Relaxed point defects in ReMo3Si8 (Pm)

Each is one defect in a periodic cell, named by the atoms that it adds and removes. Nearby atoms may have rearranged, and its site needn't be the most stable one. Unless it was free, the lattice is the bulk crystal's, which may come from another functional.

One interstitial H atom (HMo12Re4Si32), relaxed in r2SCAN with the lattice free:
49
Lattice="6.1125 6.612 -0.0111 6.0831 0 8.3263 24.3912 0 16.6305" pbc="T T T"
Si 2.647 1.645 0.993
Mo 4.592 3.297 1.393
Si 5.686 1.65 3.114
Si 9.963 6.609 3.757
Si 8.326 4.96 4.488
Si 12.657 6.609 5.119
Mo 10.675 4.956 5.533
H 10.74 6.609 6.32
Mo 7.599 1.652 6.896
Mo 13.712 4.954 6.884
Si 9.547 3.296 7.301
Si 15.66 6.609 7.28
Si 11.374 1.651 7.954
Si 11.382 4.935 7.974
Si 13.003 6.609 8.648
Si 13.01 3.299 8.657
Si 14.838 1.673 9.342
Si 14.843 4.96 9.308
Mo 16.788 3.309 9.709
Mo 16.787 6.609 9.701
Re 13.714 3.308 11.072
Re 19.829 6.609 11.058
Si 17.879 1.649 11.438
Si 17.881 4.956 11.43
Si 16.053 3.305 12.103
Si 22.166 6.609 12.099
Si 14.418 1.659 12.811
Si 20.53 4.947 12.8
Si 18.694 3.3 13.471
Si 24.801 6.609 13.463
Mo 22.858 4.951 13.846
Mo 16.746 1.655 13.857
Mo 19.8 1.65 15.218
Mo 25.913 4.956 15.207
Si 21.742 3.31 15.616
Si 27.743 6.609 15.755
Si 23.577 1.671 16.289
Si 23.57 4.955 16.27
Si 25.206 3.307 16.973
Si 25.191 6.609 16.979
Si 27.034 4.933 17.657
Mo 28.978 6.609 18.013
Re 25.91 3.298 19.387
Re 32.022 6.609 19.37
Si 30.075 4.957 19.754
Si 28.248 3.301 20.418
Si 26.605 1.646 21.129
Si 30.89 3.306 21.787
Mo 28.954 1.65 22.175
